Relaxed point defects in In4GeSe4 (Pa-3)

Each is one defect in a periodic cell, named by the atoms that it adds and removes. Nearby atoms may have rearranged, and its site needn't be the most stable one. Unless it was free, the lattice is the bulk crystal's, which may come from another functional.

One interstitial Zn atom (Ge8In32Se32Zn, charge +2), relaxed in r2SCAN:
73
Lattice="12.6857 0 0 0 12.6857 0 0 0 12.6857" pbc="T T T"
In 11.867 2.64 0.516
Zn 1.363 5.502 0.545
In 7.168 9.181 0.52
In 9.057 5.915 0.668
In 9.849 12.141 0.766
Se 9.355 2.091 0.948
Se 7.284 11.736 0.943
Se 11.667 5.24 1.044
Se 9.684 8.474 0.965
Ge 1.265 1.199 1.29
Ge 5.153 7.666 1.299
Se 5.398 3.083 2.147
Se 0.973 9.376 2.143
In 2.825 2.688 2.808
In 5.855 5.602 2.806
In 3.574 9.193 2.772
Se 2.085 5.318 2.95
In 0.502 11.888 2.859
Se 4.212 11.768 3.072
Se 8.508 5.382 3.201
Se 10.554 11.705 3.272
In 9.121 2.777 3.534
In 6.856 11.943 3.524
In 12.116 5.55 3.648
In 9.868 9.127 3.578
Se 11.715 3.023 4.226
Se 7.284 9.429 4.211
Ge 7.615 1.266 5.086
Ge 11.415 7.637 5.115
Se 3.068 2.146 5.401
Se 5.389 5.386 5.365
Se 3.275 8.478 5.355
Se 0.965 11.733 5.42
In 2.858 5.883 5.619
In 3.538 12.186 5.598
In 0.764 9.167 5.844
In 5.593 2.811 5.852
In 11.874 3.477 6.849
In 7.103 9.892 6.854
In 9.144 0.493 7.111
In 9.893 6.856 7.133
Se 7.332 7.311 7.247
Se 11.717 0.928 7.32
Se 9.395 4.222 7.308
Se 9.625 10.545 7.299
Ge 1.225 5.025 7.554
Ge 5.083 11.447 7.617
Se 5.354 3.298 8.499
Se 0.951 9.575 8.495
In 2.753 3.502 9.073
In 0.488 7.052 9.089
In 3.539 9.928 9.112
In 5.82 0.779 9.173
Se 4.269 7.335 9.287
Se 2.11 0.949 9.44
Se 8.457 0.942 9.627
Se 10.58 7.276 9.66
In 6.903 7.112 9.797
In 12.153 0.756 9.885
In 9.144 3.51 9.882
In 9.907 9.877 9.878
Se 11.724 3.272 10.596
Se 7.327 9.594 10.562
Ge 7.586 5.071 11.334
Ge 11.387 11.425 11.417
Se 5.359 1.004 11.745
Se 3.055 4.36 11.732
Se 1.137 7.397 11.671
Se 3.282 10.559 11.724
In 3.784 7.059 11.811
In 2.812 0.506 11.943
In 5.609 3.543 12.229
In 0.754 9.987 12.248

One interstitial Zn atom (Ge8In32Se32Zn), loosely relaxed in r2SCAN:
73
Lattice="12.6857 0 0 0 12.6857 0 0 0 12.6857" pbc="T T T"
In 11.92 2.821 0.529
In 7.114 9.183 0.534
Zn 3.353 2.454 0.587
In 9.933 12.171 0.699
In 9.179 5.863 0.783
Se 9.415 2.129 0.94
Se 7.339 11.772 0.893
Se 11.729 5.396 0.992
Se 9.634 8.502 0.972
Ge 1.298 1.315 1.23
Ge 5.104 7.631 1.303
Se 5.239 3.031 2.062
Se 1.036 9.457 2.089
In 5.717 5.523 2.774
In 3.609 9.187 2.834
In 0.609 11.956 2.788
Se 4.209 11.797 3.113
Se 8.381 5.354 3.229
Se 2.1 5.575 3.197
Se 10.634 11.791 3.215
In 2.154 2.861 3.348
In 9.134 2.799 3.528
In 9.901 9.231 3.545
In 6.851 11.998 3.471
In 12.151 5.708 3.554
Se 7.317 9.498 4.189
Se 11.708 3.185 4.256
Ge 7.619 1.283 5.065
Ge 11.388 7.702 5.083
Se 5.384 5.374 5.367
Se 3.309 8.554 5.439
Se 0.968 11.767 5.376
In 2.838 5.928 5.689
In 3.544 12.173 5.663
Se 3.108 2.126 5.752
In 0.76 9.194 5.822
In 5.633 2.824 5.887
In 7.137 9.908 6.834
In 11.952 3.563 6.898
In 9.08 0.535 7.144
In 9.887 6.89 7.103
Se 7.321 7.33 7.249
Se 11.644 0.99 7.251
Se 9.436 4.248 7.299
Se 9.631 10.595 7.3
Ge 5.103 11.389 7.642
Ge 1.313 5.06 7.666
Se 0.995 9.572 8.468
Se 5.492 3.243 8.552
In 3.621 9.7 8.998
Se 2.138 0.908 9.054
In 2.87 3.455 9.064
In 0.519 7.067 9.176
In 5.76 0.701 9.282
Se 4.266 7.12 9.309
Se 10.572 7.3 9.615
Se 8.436 0.946 9.687
In 12.23 0.72 9.788
In 6.897 7.074 9.814
In 9.236 3.514 9.869
In 9.879 9.889 9.886
Se 11.808 3.221 10.557
Se 7.291 9.573 10.564
Ge 7.783 5.116 11.359
Ge 11.491 11.382 11.359
In 2.357 0.045 11.621
Se 3.257 4.302 11.625
Se 3.454 10.153 11.621
Se 0.984 7.194 11.74
Se 5.06 0.944 11.831
In 3.59 7.152 11.878
In 5.835 3.502 12.059
In 0.824 9.793 12.117

One interstitial Zn atom (Ge8In32Se32Zn, charge +1, atomic moments summing to 0.6 μB), relaxed in r2SCAN:
73
Lattice="12.6857 0 0 0 12.6857 0 0 0 12.6857" pbc="T T T"
In 11.866 2.637 0.514
Zn 1.369 5.434 0.545
In 7.161 9.158 0.527
In 9.06 5.884 0.693
In 9.852 12.119 0.773
Se 7.283 11.718 0.945
Se 9.354 2.072 0.952
Se 11.656 5.234 1.023
Se 9.679 8.468 0.971
Ge 1.265 1.198 1.293
Ge 5.143 7.637 1.299
Se 5.383 3.066 2.158
Se 0.978 9.373 2.151
In 2.806 2.705 2.817
In 5.844 5.583 2.831
In 3.581 9.172 2.788
In 0.509 11.885 2.865
Se 2.09 5.33 2.953
Se 4.21 11.756 3.064
Se 8.493 5.368 3.238
Se 10.561 11.701 3.282
In 9.128 2.769 3.536
In 6.853 11.928 3.522
In 12.129 5.539 3.629
In 9.879 9.118 3.577
Se 11.717 3.015 4.224
Se 7.289 9.415 4.21
Ge 7.611 1.256 5.072
Ge 11.427 7.621 5.111
Se 3.067 2.129 5.404
Se 5.391 5.376 5.387
Se 3.308 8.489 5.372
Se 0.962 11.718 5.427
In 2.825 5.859 5.587
In 3.538 12.166 5.593
In 5.597 2.804 5.837
In 0.787 9.144 5.846
In 11.886 3.492 6.86
In 7.09 9.879 6.854
In 9.134 0.489 7.105
In 9.892 6.842 7.127
Se 7.329 7.304 7.249
Se 11.704 0.93 7.316
Se 9.389 4.211 7.303
Se 9.613 10.539 7.303
Ge 1.246 5.016 7.579
Ge 5.077 11.436 7.623
Se 5.372 3.27 8.475
Se 0.946 9.551 8.494
In 2.76 3.464 9.081
In 0.477 7.019 9.122
In 3.528 9.914 9.118
In 5.827 0.764 9.178
Se 4.26 7.323 9.299
Se 2.102 0.885 9.436
Se 8.462 0.93 9.628
Se 10.552 7.269 9.661
In 6.901 7.093 9.803
In 12.152 0.733 9.876
In 9.13 3.511 9.886
In 9.893 9.867 9.884
Se 11.719 3.247 10.594
Se 7.314 9.584 10.569
Ge 7.571 5.058 11.36
Ge 11.387 11.408 11.42
Se 3.059 4.329 11.704
Se 1.108 7.375 11.697
Se 3.286 10.533 11.738
Se 5.353 0.977 11.751
In 3.753 7.023 11.821
In 2.806 0.482 11.943
In 5.585 3.525 12.229
In 0.752 9.959 12.246
